Relaxed structures from a DFT study of N on O's site in amorphous In-Ga-Zn oxide (In:Ga:Zn = 2:1:3)

They can include metastable forms and reference structures, such as a clean host or a free molecule. Learned potentials proposed many of the starting structures, and made any amorphous part.

A periodic cell (Ga12In24O90Zn36), relaxed in r2SCAN:
162
Lattice="12.6329 0 0 0 12.6329 0 0 0 12.6329" pbc="T T T"
O 8.494 6.239 0.008
Ga 9.009 4.498 0.147
Zn 8.507 9.508 0.143
Zn 4.122 5.764 0.348
Zn 10.841 7.095 0.384
In 1.779 8.444 0.355
O 3.398 2.03 0.492
Ga 0.653 5.111 0.493
Zn 1.454 1.746 0.589
Zn 11.421 10 0.572
O 1.686 10.835 0.651
O 2.198 6.173 0.805
O 5.449 7.087 0.775
O 8.332 11.358 0.803
Zn 10.717 0.578 1.037
O 12.134 1.909 0.959
O 5.576 10.342 1.02
O 6.289 1.153 1.226
O 12.472 8.431 1.208
Zn 3.582 10.8 1.312
O 4.748 4.201 1.499
O 9.606 3.786 1.754
O 11.316 11.522 1.78
O 7.909 8.765 1.887
In 7.854 2.514 2.021
O 2.969 8.956 2.037
In 8.103 6.709 2.09
O 0.283 4.445 2.217
Zn 0.622 11.691 2.177
Zn 3.633 2.693 2.297
O 10.381 6.453 2.26
Zn 4.591 7.948 2.262
O 1.542 0.804 2.472
O 9.289 0.932 2.466
Ga 6.65 9.937 2.499
O 7.062 4.919 2.643
Ga 8.86 11.75 2.577
Zn 0.321 2.37 2.829
Zn 2.189 5.646 2.803
Zn 5.672 0.213 2.893
Zn 11.828 7.692 2.881
O 3.976 11.632 3.096
Ga 5.194 4.921 3.16
In 10.996 4.558 3.259
O 4.149 6.435 3.326
O 7.064 11.55 3.318
O 3.092 4.082 3.547
Zn 1.64 8.925 3.499
O 1.033 7.052 3.572
O 4.672 1.653 3.652
O 5.559 9.014 3.695
O 0.836 10.618 3.786
O 9.6 10.92 4.025
O 11.478 2.331 4.077
O 7.515 2.469 4.067
In 2.896 0.616 4.167
O 8.039 6.885 4.231
In 9.484 1.821 4.543
O 11.254 8.534 4.458
O 1.611 2.272 4.724
In 4.122 10.29 4.725
In 11.578 10.614 4.669
In 7.738 4.819 4.756
O 9.628 4.071 4.95
O 5.653 4.495 4.926
Zn 9.552 7.906 4.981
O 12.015 5.224 5.071
Zn 3.764 6.991 5.12
Zn 6.632 8.097 5.119
O 2.784 8.722 5.197
Zn 5.815 2.451 5.28
Ga 0.698 6.424 5.291
Ga 2.656 3.741 5.384
O 2.424 5.68 5.733
O 9.242 0.339 5.941
In 0.019 1.744 5.879
O 3.395 12.015 5.854
O 12.367 12.317 5.875
O 8.133 8.915 5.991
In 8.654 10.905 5.978
O 4.018 2.66 6.081
O 5.313 7.17 6.257
O 5.17 9.871 6.479
In 10.674 4.921 6.706
Zn 5.518 5.295 6.72
O 0.472 7.605 6.658
O 10.656 10.262 6.668
O 10.085 6.962 6.75
Zn 1.56 11.896 6.778
O 7.019 2.327 6.889
O 7.508 5.454 6.903
Ga 1.98 8.627 6.911
O 11.623 3.004 7.064
Zn 11.354 8.428 7.246
O 1.897 3.802 7.345
Zn 8.164 0.852 7.526
Zn 8.354 7.278 7.538
O 1.445 10.197 7.548
In 5.076 11.619 7.487
Zn 11.142 12.003 7.452
O 1.537 1.02 7.577
O 7.27 11.62 7.644
In 3.308 2.224 7.927
Zn 2.687 5.567 7.883
O 3.07 7.687 8.085
In 5.13 8.323 8.067
In 7.509 3.815 8.284
O 4.536 4.64 8.254
Zn 0.326 3.771 8.43
O 9.568 3.986 8.362
Zn 10.538 2.282 8.542
O 9.879 0.503 8.579
O 4.82 0.686 8.585
O 7.167 8.279 8.688
O 11.891 5.368 8.8
O 12.265 11.932 9.086
O 11.918 8.546 9.169
O 4.984 10.24 9.245
Zn 0.493 10.116 9.268
Zn 0.789 0.902 9.404
O 7.691 2.055 9.536
In 7.372 10.287 9.509
Ga 6.268 0.919 9.741
O 12.18 2.429 9.695
Zn 10.179 5.192 9.812
O 2.073 5.695 9.792
O 9.423 6.96 9.804
O 2.664 2.337 9.876
Ga 5.114 5.261 9.895
O 9.4 10.367 9.881
O 6.953 5.061 9.97
O 5 7.099 9.993
In 0.163 6.744 10.068
Zn 3.061 7.514 10.238
O 2.078 10.979 10.243
Zn 10.297 8.702 10.277
In 10.525 12.034 10.355
In 7.521 7.028 10.62
O 6.989 12.075 10.611
Ga 3.787 10.459 10.672
Zn 2.432 4.046 10.772
O 1.358 8.154 10.981
O 5.351 1.681 11.102
Zn 8.711 2.193 11.146
In 3.397 0.966 11.262
O 10 3.872 11.323
O 4.326 4.539 11.416
O 7.175 8.985 11.387
O 1.258 0.674 11.505
O 11.928 10.956 11.574
O 10.181 1.024 11.721
In 11.758 2.688 11.693
O 3.714 8.947 11.72
Ga 1.025 11.486 11.696
O 4.267 11.805 11.892
O 12.054 5.957 12.02
O 1.063 3.624 12.11
Zn 5.518 8.68 12.341
O 10.185 8.74 12.275
In 5.466 3 12.609
O 7.633 3.179 12.593
In 6.416 12.062 12.613

A periodic cell (Ga12In24NO89Zn36, charge +1), relaxed in r2SCAN:
162
Lattice="12.6329 0 0 0 12.6329 0 0 0 12.6329" pbc="T T T"
In 5.423 2.978 0.031
Ga 8.994 4.582 0.042
Zn 8.426 9.572 0.081
In 1.735 8.415 0.341
Ga 0.599 5.185 0.378
Zn 4.077 5.763 0.389
Zn 10.812 7.157 0.368
O 3.376 2.009 0.541
Zn 1.494 1.59 0.595
Zn 11.384 10.007 0.559
O 1.564 10.888 0.715
O 8.21 11.415 0.744
O 2.16 6.167 0.796
O 5.44 7.049 0.849
Zn 10.805 0.694 0.941
O 12.225 1.948 0.851
O 5.511 10.364 0.995
O 12.415 8.46 1.188
O 6.319 1.245 1.297
Zn 3.521 10.787 1.312
O 9.663 3.829 1.604
O 4.681 4.154 1.609
In 7.939 2.579 1.91
O 7.89 8.865 1.854
O 11.027 11.508 1.863
In 8.139 6.834 2.042
O 2.931 8.904 1.978
O 0.138 4.571 2.076
O 10.35 6.56 2.275
Zn 4.484 7.845 2.315
Zn 0.52 11.677 2.283
Ga 9.177 11.767 2.264
O 9.377 1.001 2.353
Zn 3.585 2.691 2.412
Ga 6.564 9.967 2.502
O 1.393 0.835 2.576
O 7.234 4.956 2.558
Zn 0.416 2.627 2.664
Zn 2.049 5.548 2.787
Zn 11.804 7.817 2.914
Ga 5.428 5.05 3.018
O 3.836 11.482 3.122
Zn 6.119 0.522 3.176
In 10.918 4.623 3.163
O 4.003 6.22 3.306
Zn 1.73 8.918 3.495
O 2.314 3.74 3.555
O 0.978 7.074 3.568
O 5.516 8.849 3.648
O 4.604 1.635 3.732
N 6.843 11.418 3.674
O 0.901 10.61 3.842
O 7.401 2.139 3.894
O 11.469 2.385 3.858
O 8.366 11.317 3.887
In 2.905 0.431 4.119
O 8.015 6.993 4.194
O 11.079 8.859 4.316
In 9.408 1.774 4.466
In 4.28 10.255 4.743
O 9.555 3.994 4.836
O 5.762 4.524 4.767
In 7.789 5.013 4.816
O 11.965 5.2 5.001
Zn 9.532 7.995 4.957
Zn 3.734 6.915 5.099
Zn 5.832 2.5 5.239
Zn 6.574 8.165 5.205
O 2.836 8.695 5.186
Ga 0.683 6.365 5.263
In 12.156 10.352 5.344
O 1.869 1.785 5.356
Ga 2.562 3.588 5.464
In 12.486 1.743 5.551
O 2.368 5.627 5.775
O 9.444 0.315 5.94
O 3.53 11.928 5.933
O 8.143 8.915 6.031
In 8.61 10.911 6.048
O 12.459 12.389 6.069
O 4.192 3.037 6.203
O 5.259 7.081 6.255
O 0.376 7.673 6.501
O 5.306 9.796 6.497
In 10.668 4.857 6.636
Zn 5.41 5.153 6.638
O 7.174 2.4 6.746
O 10.038 6.905 6.652
Ga 1.934 8.634 6.842
O 10.596 10.271 6.77
O 7.454 5.486 6.9
Zn 1.728 12.037 6.862
O 11.627 2.93 6.96
O 1.055 10.207 7.132
O 1.894 3.68 7.368
Zn 11.25 8.256 7.356
Zn 8.157 0.885 7.468
Zn 8.33 7.279 7.543
In 5.096 11.614 7.472
Zn 11.024 12.132 7.46
O 7.3 11.651 7.625
Zn 2.686 5.479 7.874
In 3.447 2.22 7.968
O 2.979 7.837 8.108
In 5.089 8.285 8.058
O 2.13 0.621 8.216
In 7.499 3.841 8.254
O 9.572 3.988 8.286
O 4.535 4.699 8.304
Zn 0.302 3.719 8.371
O 5.029 0.758 8.514
Zn 10.538 2.289 8.492
O 9.781 0.56 8.621
O 11.895 5.36 8.695
O 7.133 8.289 8.683
Zn 0.411 10.156 9.087
O 12.138 11.906 9.107
O 11.911 8.535 9.16
O 4.912 10.257 9.22
Zn 0.729 0.791 9.453
O 7.643 2.132 9.53
In 7.319 10.272 9.523
O 12.198 2.382 9.628
Zn 10.165 5.231 9.717
O 2.065 5.717 9.729
O 9.412 7.001 9.68
Ga 6.33 0.893 9.792
O 6.982 5.105 9.945
Ga 5.137 5.291 9.929
O 9.361 10.369 9.872
O 3.079 2.555 9.963
In 0.149 6.711 10.025
O 4.956 7.123 9.982
Zn 3.023 7.53 10.226
O 1.919 10.77 10.233
Zn 10.27 8.721 10.263
In 10.413 12.066 10.385
In 7.527 7.062 10.587
Ga 3.699 10.419 10.639
O 7.009 12.027 10.639
Zn 2.481 4.135 10.783
O 1.311 8.072 11.01
Zn 8.693 2.277 11.111
In 3.423 0.998 11.219
O 9.996 3.932 11.229
O 5.493 1.442 11.329
O 1.317 0.646 11.445
O 7.103 8.967 11.383
O 4.409 4.579 11.492
In 11.772 2.77 11.614
O 10.16 1.121 11.692
O 3.67 8.925 11.725
Ga 0.987 11.465 11.69
O 11.818 11.218 11.759
O 11.96 6.006 11.945
O 4.116 11.769 11.858
O 1.029 3.719 11.994
O 10.131 8.798 12.244
Zn 5.465 8.672 12.399
O 7.602 3.283 12.527
O 8.526 6.332 12.581
In 6.264 12.17 12.627

A periodic cell (Ga12In24NO89Zn36, charge +1), relaxed in HSE06:
162
Lattice="12.6329 0 0 0 12.6329 0 0 0 12.6329" pbc="T T T"
In 5.436 2.977 0.051
Ga 8.972 4.599 0.082
Zn 8.437 9.557 0.072
Ga 0.59 5.116 0.443
Zn 4.08 5.744 0.393
Zn 10.834 7.152 0.37
In 1.737 8.382 0.356
Zn 1.49 1.687 0.529
O 3.393 2.044 0.542
Zn 11.402 9.985 0.556
Zn 10.867 0.396 0.694
O 12.159 1.813 0.742
O 1.545 10.869 0.706
O 8.227 11.406 0.741
O 2.143 6.11 0.837
O 5.388 7.078 0.807
O 5.505 10.377 0.987
O 12.427 8.442 1.193
O 6.343 1.213 1.261
Zn 3.509 10.773 1.307
O 9.636 3.844 1.638
O 4.724 4.167 1.612
In 8.025 2.45 1.841
O 7.884 8.873 1.847
O 11.012 11.415 1.904
O 2.919 8.89 1.971
O 0.089 4.423 2.096
In 8.174 6.867 2.071
O 9.441 0.958 2.328
O 10.37 6.562 2.284
Zn 4.51 7.873 2.308
Zn 0.558 11.661 2.296
Ga 9.183 11.753 2.279
Zn 3.59 2.728 2.424
O 1.367 0.849 2.537
Zn 0.106 2.42 2.542
Ga 6.566 9.984 2.486
O 7.22 5.069 2.594
Zn 2.117 5.569 2.821
Zn 11.819 7.818 2.932
Ga 5.428 5.067 3.039
O 3.77 11.472 3.126
Zn 6.138 0.541 3.165
In 10.906 4.645 3.188
O 4.054 6.276 3.327
Zn 1.745 8.91 3.512
O 2.503 3.849 3.614
O 0.993 7.054 3.591
O 5.52 8.889 3.647
N 6.86 11.43 3.646
O 4.611 1.623 3.718
O 7.421 2.151 3.829
O 11.404 2.354 3.937
O 0.882 10.588 3.853
O 8.34 11.316 3.889
In 2.903 0.457 4.094
O 8.051 7.033 4.222
In 9.385 1.761 4.449
O 11.116 8.834 4.359
In 4.28 10.28 4.74
O 9.539 4.025 4.833
O 5.769 4.523 4.785
In 7.785 5.05 4.79
O 11.956 5.218 5.016
Zn 9.553 8.014 5.013
Zn 3.745 6.935 5.122
Zn 5.833 2.513 5.236
Zn 6.589 8.204 5.2
O 2.847 8.717 5.199
O 1.862 1.811 5.293
Ga 0.704 6.346 5.285
In 12.146 10.365 5.347
Ga 2.612 3.589 5.469
In 12.507 1.767 5.579
O 2.39 5.651 5.828
O 9.41 0.316 5.912
O 3.533 11.948 5.921
O 8.151 8.942 6.059
In 8.618 10.925 6.058
O 12.461 12.41 6.059
O 4.197 2.982 6.233
O 5.278 7.12 6.268
O 0.417 7.645 6.532
O 5.301 9.826 6.488
In 10.631 4.845 6.612
Zn 5.451 5.204 6.648
O 7.192 2.416 6.723
O 10.05 6.896 6.688
Ga 1.948 8.644 6.849
O 10.595 10.299 6.757
Zn 1.731 12.027 6.832
O 7.476 5.491 6.892
O 11.629 2.956 6.959
O 1.038 10.202 7.123
Zn 8.153 0.887 7.444
O 1.885 3.651 7.356
Zn 11.316 8.18 7.389
In 5.096 11.622 7.468
Zn 11.045 12.131 7.453
Zn 8.326 7.287 7.556
O 7.295 11.656 7.627
Zn 2.694 5.422 7.887
In 3.423 2.184 7.97
O 3 7.931 8.148
In 5.09 8.321 8.058
O 2.09 0.618 8.19
In 7.504 3.841 8.232
O 9.571 3.995 8.282
O 4.554 4.724 8.29
Zn 0.291 3.738 8.37
O 5.018 0.748 8.514
Zn 10.548 2.301 8.487
O 9.796 0.569 8.576
O 7.118 8.32 8.683
O 11.895 5.367 8.755
Zn 0.407 10.15 9.07
O 12.125 11.893 9.141
O 11.921 8.513 9.197
O 4.891 10.284 9.212
Zn 0.731 0.788 9.471
O 7.627 2.127 9.494
In 7.312 10.283 9.52
O 12.195 2.387 9.636
Zn 10.144 5.242 9.716
O 2.078 5.7 9.731
O 9.367 7.004 9.68
Ga 6.316 0.897 9.786
O 6.981 5.103 9.927
Ga 5.137 5.286 9.928
O 9.347 10.373 9.879
O 3.065 2.541 9.955
O 4.983 7.118 9.987
In 0.169 6.679 10.076
Zn 3.037 7.543 10.214
Zn 10.245 8.709 10.246
O 1.87 10.754 10.267
In 10.377 12.077 10.334
In 7.487 7.067 10.572
Ga 3.67 10.444 10.627
O 6.991 12.029 10.63
Zn 2.478 4.115 10.805
O 1.325 8.021 11.049
Zn 8.647 2.323 11.087
In 3.451 1.02 11.238
O 5.504 1.475 11.319
O 9.969 3.953 11.253
O 1.364 0.646 11.432
O 7.108 8.968 11.371
O 4.411 4.566 11.487
O 10.093 1.121 11.607
In 11.712 2.776 11.597
O 3.659 8.949 11.698
Ga 0.963 11.497 11.71
O 4.124 11.787 11.835
O 11.762 11.415 11.886
O 1.011 3.661 12.028
O 11.987 5.965 11.991
O 10.159 8.798 12.232
Zn 5.451 8.685 12.364
O 7.599 3.288 12.545
O 8.527 6.346 12.605
In 6.278 12.147 12.615

A periodic cell (Ga12In24O90Zn36), relaxed in HSE06:
162
Lattice="12.6329 0 0 0 12.6329 0 0 0 12.6329" pbc="T T T"
In 5.431 2.991 0.03
O 8.51 6.269 0.001
Zn 8.49 9.561 0.112
Ga 8.978 4.526 0.158
Ga 0.613 5.114 0.443
Zn 4.092 5.756 0.383
Zn 10.875 7.138 0.351
In 1.766 8.429 0.354
Zn 1.485 1.744 0.516
O 3.423 2.049 0.525
Zn 11.42 10.02 0.581
O 1.663 10.877 0.675
O 12.136 1.808 0.825
O 2.159 6.14 0.815
O 5.387 7.094 0.835
O 8.313 11.399 0.801
Zn 10.677 0.502 0.943
O 5.563 10.371 1.004
O 12.464 8.434 1.196
O 6.297 1.146 1.282
Zn 3.568 10.784 1.301
O 4.729 4.181 1.593
O 9.612 3.779 1.729
O 11.274 11.517 1.823
O 7.91 8.826 1.874
In 7.903 2.453 1.963
O 2.919 8.952 2.033
O 0.119 4.432 2.108
In 8.207 6.813 2.087
O 10.391 6.492 2.244
Zn 0.588 11.736 2.184
Zn 4.521 7.946 2.316
Zn 3.583 2.738 2.404
O 1.481 0.894 2.503
O 9.302 0.915 2.464
Ga 6.619 9.961 2.482
Zn 0.18 2.424 2.609
O 7.187 5.041 2.562
Ga 8.857 11.737 2.585
Zn 2.155 5.622 2.81
Zn 5.657 0.229 2.927
Zn 11.845 7.71 2.889
Ga 5.403 5.084 3.04
O 3.96 11.598 3.111
In 10.948 4.61 3.239
O 4.094 6.354 3.317
O 7.054 11.549 3.326
Zn 1.63 8.952 3.53
O 2.608 3.927 3.576
O 1.029 7.057 3.586
O 4.616 1.634 3.724
O 5.555 9.007 3.685
O 0.816 10.654 3.795
O 11.45 2.341 3.979
O 7.515 2.525 3.985
O 9.592 10.92 4.043
In 2.862 0.522 4.146
O 8.067 6.92 4.232
In 9.43 1.845 4.511
O 11.259 8.562 4.453
In 7.777 4.868 4.744
In 11.572 10.628 4.686
O 5.706 4.552 4.793
In 4.156 10.268 4.762
O 9.637 4.07 4.929
Zn 9.564 7.941 5.012
O 12.004 5.225 5.051
Zn 3.752 6.947 5.127
Zn 6.631 8.108 5.143
O 1.79 1.977 5.161
Zn 5.818 2.501 5.239
O 2.801 8.711 5.192
Ga 0.709 6.399 5.296
Ga 2.616 3.684 5.453
In 12.516 1.736 5.692
O 2.411 5.663 5.773
O 9.252 0.361 5.894
O 3.461 11.973 5.874
O 12.383 12.337 5.919
O 8.136 8.927 6.008
In 8.659 10.912 5.982
O 4.158 2.947 6.211
O 5.308 7.141 6.248
O 5.207 9.845 6.498
O 0.48 7.589 6.649
In 10.696 4.914 6.7
Zn 5.486 5.223 6.656
O 10.65 10.263 6.658
O 7.088 2.371 6.821
O 10.092 6.945 6.753
Zn 1.614 11.927 6.806
O 7.496 5.444 6.87
Ga 1.981 8.619 6.903
O 11.638 2.968 7.012
Zn 11.372 8.414 7.24
O 1.909 3.765 7.391
Zn 8.157 0.856 7.479
Zn 8.344 7.261 7.525
O 1.377 10.183 7.476
In 5.085 11.6 7.5
Zn 11.145 11.991 7.462
O 7.283 11.613 7.616
O 1.792 0.838 7.883
In 3.352 2.201 7.938
Zn 2.719 5.533 7.909
O 3.074 7.722 8.098
In 5.131 8.294 8.065
In 7.522 3.826 8.255
O 9.583 3.979 8.332
O 4.572 4.744 8.29
Zn 0.321 3.712 8.413
Zn 10.548 2.265 8.502
O 9.861 0.5 8.554
O 4.907 0.687 8.58
O 7.161 8.273 8.685
O 11.907 5.333 8.788
O 12.204 11.877 9.114
O 11.925 8.52 9.172
Zn 0.492 10.099 9.219
O 4.961 10.229 9.24
Zn 0.763 0.797 9.462
O 7.665 2.081 9.516
In 7.363 10.263 9.497
O 12.181 2.375 9.682
Ga 6.302 0.894 9.766
Zn 10.183 5.192 9.791
O 2.082 5.705 9.803
O 9.434 6.964 9.79
O 2.973 2.461 9.941
O 6.994 5.086 9.949
Ga 5.156 5.295 9.928
O 9.382 10.36 9.88
In 0.176 6.725 10.04
O 5.012 7.125 10.033
Zn 3.06 7.518 10.239
Zn 10.299 8.706 10.267
O 2.023 10.871 10.267
In 10.472 12.038 10.345
In 7.554 7.036 10.616
O 7.008 12.027 10.602
Ga 3.761 10.439 10.665
Zn 2.473 4.079 10.794
O 1.349 8.102 11.012
Zn 8.665 2.246 11.134
In 3.471 0.99 11.263
O 5.507 1.516 11.283
O 9.975 3.889 11.327
O 1.357 0.658 11.447
O 7.163 8.961 11.387
O 4.404 4.56 11.471
In 11.715 2.699 11.65
O 10.114 1.038 11.68
O 3.698 8.948 11.742
O 11.886 11.107 11.662
Ga 1.024 11.487 11.7
O 4.233 11.789 11.864
O 12.034 5.968 11.969
O 1.034 3.622 12.072
Zn 5.505 8.655 12.349
O 10.18 8.78 12.27
O 7.6 3.21 12.605
In 6.381 12.112 12.591

A periodic cell (Ga12In24NO89Zn36, net moment 1 μB), relaxed in r2SCAN:
162
Lattice="12.6329 0 0 0 12.6329 0 0 0 12.6329" pbc="T T T"
In 6.42 12.048 0.007
Ga 8.998 4.503 0.14
Zn 8.502 9.511 0.118
Zn 4.103 5.764 0.343
Zn 10.836 7.088 0.382
In 1.768 8.449 0.36
O 3.39 2.03 0.514
Ga 0.648 5.108 0.499
Zn 1.451 1.741 0.592
Zn 11.392 9.984 0.565
O 1.65 10.838 0.664
O 2.184 6.178 0.809
O 5.427 7.083 0.766
O 8.365 11.369 0.764
O 12.134 1.915 0.933
Zn 10.717 0.602 0.977
O 5.573 10.317 1.013
O 6.274 1.168 1.216
O 12.457 8.442 1.218
Zn 3.573 10.81 1.309
O 4.745 4.209 1.508
O 9.609 3.794 1.74
O 11.168 11.508 1.792
O 7.917 8.752 1.855
In 7.893 2.467 1.994
O 2.966 8.96 2.033
In 8.139 6.718 2.094
O 0.266 4.433 2.212
Zn 0.54 11.668 2.172
Zn 3.63 2.717 2.313
O 10.389 6.458 2.262
Zn 4.593 7.958 2.258
O 1.477 0.771 2.465
O 9.358 0.949 2.451
Ga 6.674 9.927 2.497
Ga 9.047 11.72 2.545
O 7.084 4.951 2.628
Zn 0.299 2.362 2.82
Zn 2.19 5.657 2.804
Zn 5.721 0.259 2.949
Zn 11.827 7.699 2.894
Ga 5.239 4.963 3.132
O 3.956 11.626 3.09
N 7.148 11.629 3.164
In 10.995 4.556 3.257
O 4.145 6.438 3.318
O 3.038 4.083 3.548
Zn 1.645 8.928 3.496
O 1.034 7.055 3.575
O 4.647 1.648 3.657
O 5.572 9.004 3.694
O 0.806 10.607 3.771
O 7.517 2.473 4.038
In 2.869 0.58 4.129
O 11.482 2.328 4.091
O 9.641 10.898 4.086
O 8.052 6.892 4.241
In 9.48 1.809 4.536
O 11.277 8.501 4.502
O 1.628 2.235 4.736
In 7.745 4.822 4.75
In 4.132 10.287 4.716
In 11.603 10.576 4.747
O 9.629 4.066 4.943
O 5.659 4.506 4.899
Zn 9.557 7.901 5.007
O 12.017 5.222 5.069
Zn 3.765 6.991 5.114
Zn 6.644 8.099 5.133
O 2.784 8.726 5.196
Zn 5.812 2.462 5.266
Ga 0.698 6.423 5.294
Ga 2.65 3.734 5.38
O 2.426 5.686 5.74
O 3.399 12.012 5.848
In 0.023 1.737 5.882
O 12.38 12.307 5.901
O 9.237 0.343 5.95
O 8.144 8.917 6.009
In 8.693 10.898 6.037
O 4.037 2.704 6.095
O 5.31 7.169 6.254
O 5.185 9.875 6.469
In 10.672 4.908 6.698
Zn 5.509 5.288 6.706
O 0.484 7.588 6.678
O 10.677 10.247 6.73
O 10.087 6.947 6.765
Zn 1.587 11.901 6.792
O 7.023 2.334 6.866
O 7.501 5.453 6.899
Ga 1.986 8.626 6.912
O 11.623 2.998 7.062
O 1.887 3.799 7.336
Zn 11.364 8.393 7.27
Zn 8.161 0.862 7.53
O 1.425 10.193 7.536
In 5.077 11.622 7.48
Zn 11.173 12.005 7.483
O 1.545 1.018 7.592
Zn 8.363 7.26 7.576
O 7.273 11.624 7.661
In 3.311 2.231 7.926
Zn 2.684 5.566 7.875
O 3.077 7.701 8.094
In 5.132 8.325 8.063
In 7.498 3.812 8.273
O 4.532 4.647 8.253
Zn 0.323 3.773 8.426
O 9.561 3.978 8.354
Zn 10.538 2.279 8.54
O 9.888 0.497 8.58
O 4.817 0.686 8.579
O 7.158 8.287 8.688
O 11.885 5.366 8.807
O 12.275 11.928 9.122
O 11.917 8.539 9.188
O 4.972 10.247 9.241
Zn 0.496 10.106 9.263
Zn 0.798 0.908 9.418
O 7.686 2.038 9.511
In 7.357 10.291 9.519
Ga 6.255 0.917 9.749
O 12.181 2.431 9.69
Zn 10.162 5.2 9.795
O 2.076 5.7 9.785
O 9.388 6.962 9.764
O 2.659 2.341 9.874
Ga 5.109 5.254 9.897
O 9.387 10.37 9.896
O 6.949 5.047 9.969
O 5.007 7.093 10.001
In 0.165 6.734 10.077
Zn 3.064 7.52 10.241
Zn 10.276 8.694 10.26
O 2.064 10.962 10.251
In 10.513 12.038 10.362
In 7.497 7.024 10.621
O 6.965 12.076 10.627
Ga 3.783 10.467 10.675
Zn 2.431 4.05 10.765
O 1.353 8.147 10.991
O 5.335 1.721 11.081
Zn 8.701 2.211 11.121
In 3.398 0.981 11.274
O 9.989 3.886 11.308
O 4.319 4.537 11.421
O 7.163 8.984 11.379
O 1.269 0.674 11.504
O 11.902 11.009 11.629
O 10.173 1.05 11.696
In 11.756 2.722 11.679
O 3.706 8.95 11.714
Ga 1.016 11.491 11.697
O 4.253 11.81 11.904
O 12.048 5.949 12.023
O 1.064 3.631 12.104
Zn 5.509 8.679 12.341
O 10.178 8.723 12.255
In 5.466 3 12.624
O 7.634 3.176 12.584
O 8.496 6.245 12.628

A periodic cell (Ga12In24NO89Zn36, net moment 1 μB), relaxed in HSE06:
162
Lattice="12.6329 0 0 0 12.6329 0 0 0 12.6329" pbc="T T T"
In 5.436 2.993 0.04
Zn 8.49 9.561 0.087
Ga 8.974 4.53 0.151
Zn 4.086 5.76 0.378
Zn 10.852 7.125 0.351
In 1.755 8.432 0.362
Zn 1.477 1.737 0.524
O 3.409 2.053 0.537
Ga 0.61 5.11 0.458
Zn 11.395 10.001 0.569
O 1.626 10.878 0.69
O 12.128 1.801 0.797
O 2.152 6.142 0.822
O 5.381 7.094 0.825
O 8.339 11.406 0.769
Zn 10.671 0.508 0.869
O 5.561 10.349 0.997
O 12.45 8.446 1.207
O 6.281 1.166 1.258
Zn 3.557 10.796 1.305
O 4.729 4.192 1.59
O 9.61 3.789 1.721
O 7.92 8.807 1.839
O 11.124 11.495 1.83
In 7.932 2.417 1.941
O 2.922 8.954 2.028
O 0.108 4.41 2.109
In 8.21 6.809 2.087
O 10.392 6.495 2.248
Zn 0.518 11.714 2.187
Zn 4.536 7.959 2.31
O 9.37 0.938 2.438
Zn 3.581 2.756 2.401
O 1.423 0.863 2.501
Ga 6.651 9.954 2.473
Zn 0.133 2.397 2.599
O 7.184 5.054 2.566
Ga 9.057 11.71 2.555
Zn 2.17 5.636 2.814
Zn 11.839 7.714 2.899
Zn 5.704 0.285 2.974
Ga 5.402 5.092 3.04
O 3.931 11.599 3.109
In 10.944 4.608 3.24
N 7.144 11.638 3.178
O 4.101 6.369 3.315
Zn 1.635 8.948 3.523
O 2.624 3.946 3.58
O 1.03 7.056 3.587
O 4.598 1.642 3.717
O 5.574 9.011 3.684
O 0.782 10.633 3.778
O 11.443 2.337 3.997
O 7.509 2.511 3.96
In 2.845 0.517 4.124
O 9.638 10.901 4.109
O 8.07 6.93 4.237
In 9.42 1.829 4.502
O 11.281 8.523 4.499
In 7.775 4.876 4.74
In 4.16 10.273 4.747
O 5.705 4.554 4.794
In 11.598 10.585 4.764
O 9.629 4.068 4.922
O 12.005 5.221 5.05
Zn 9.567 7.93 5.032
O 1.787 1.979 5.142
Zn 3.756 6.954 5.125
Zn 5.816 2.51 5.234
Zn 6.643 8.122 5.158
O 2.801 8.719 5.191
Ga 0.709 6.397 5.297
Ga 2.617 3.683 5.45
In 12.522 1.73 5.698
O 2.417 5.669 5.776
O 9.245 0.364 5.905
O 3.462 11.976 5.87
O 12.398 12.328 5.94
O 8.152 8.93 6.028
In 8.705 10.905 6.048
O 4.154 2.939 6.208
O 5.308 7.15 6.248
O 5.22 9.856 6.482
In 10.689 4.897 6.687
Zn 5.488 5.234 6.656
O 0.495 7.573 6.666
O 10.679 10.245 6.724
O 7.088 2.376 6.805
O 10.097 6.927 6.764
Zn 1.638 11.925 6.814
O 7.496 5.448 6.873
Ga 1.989 8.618 6.905
O 11.64 2.967 7.012
Zn 11.384 8.374 7.262
O 1.904 3.767 7.381
Zn 8.156 0.866 7.486
O 1.368 10.179 7.472
In 5.086 11.605 7.492
Zn 11.183 11.992 7.493
Zn 8.362 7.247 7.568
O 7.286 11.618 7.635
O 1.778 0.847 7.876
In 3.348 2.204 7.937
Zn 2.715 5.534 7.903
O 3.082 7.734 8.107
In 5.132 8.304 8.06
In 7.516 3.823 8.245
O 9.579 3.971 8.325
O 4.566 4.742 8.284
Zn 0.319 3.716 8.41
O 9.877 0.492 8.55
Zn 10.551 2.263 8.502
O 4.902 0.69 8.57
O 7.15 8.287 8.681
O 11.904 5.331 8.806
O 11.925 8.507 9.19
Zn 0.497 10.082 9.22
O 4.947 10.24 9.235
O 12.218 11.866 9.154
Zn 0.771 0.805 9.472
O 7.666 2.063 9.489
In 7.351 10.27 9.507
O 12.185 2.378 9.677
O 9.387 6.964 9.743
Ga 6.291 0.893 9.766
Zn 10.165 5.201 9.774
O 2.092 5.71 9.801
O 2.945 2.457 9.934
O 6.986 5.067 9.947
Ga 5.148 5.28 9.926
O 9.373 10.36 9.883
O 5.029 7.114 10.039
In 0.181 6.713 10.059
Zn 3.069 7.523 10.245
Zn 10.275 8.691 10.244
O 2.01 10.861 10.282
In 10.46 12.04 10.348
In 7.515 7.033 10.608
O 6.987 12.03 10.614
Ga 3.757 10.449 10.669
Zn 2.469 4.081 10.795
O 1.348 8.098 11.023
Zn 8.654 2.267 11.111
In 3.468 1.003 11.273
O 5.486 1.557 11.254
O 9.969 3.903 11.313
O 7.154 8.964 11.377
O 1.364 0.659 11.45
O 4.394 4.556 11.472
O 10.102 1.061 11.645
In 11.714 2.728 11.636
O 3.696 8.949 11.731
O 11.858 11.179 11.728
Ga 1.011 11.495 11.707
O 4.224 11.796 11.877
O 12.031 5.964 11.983
O 1.031 3.628 12.072
O 10.178 8.763 12.242
Zn 5.501 8.662 12.352
O 7.604 3.211 12.596
O 8.518 6.275 12.621
In 6.389 12.096 12.614
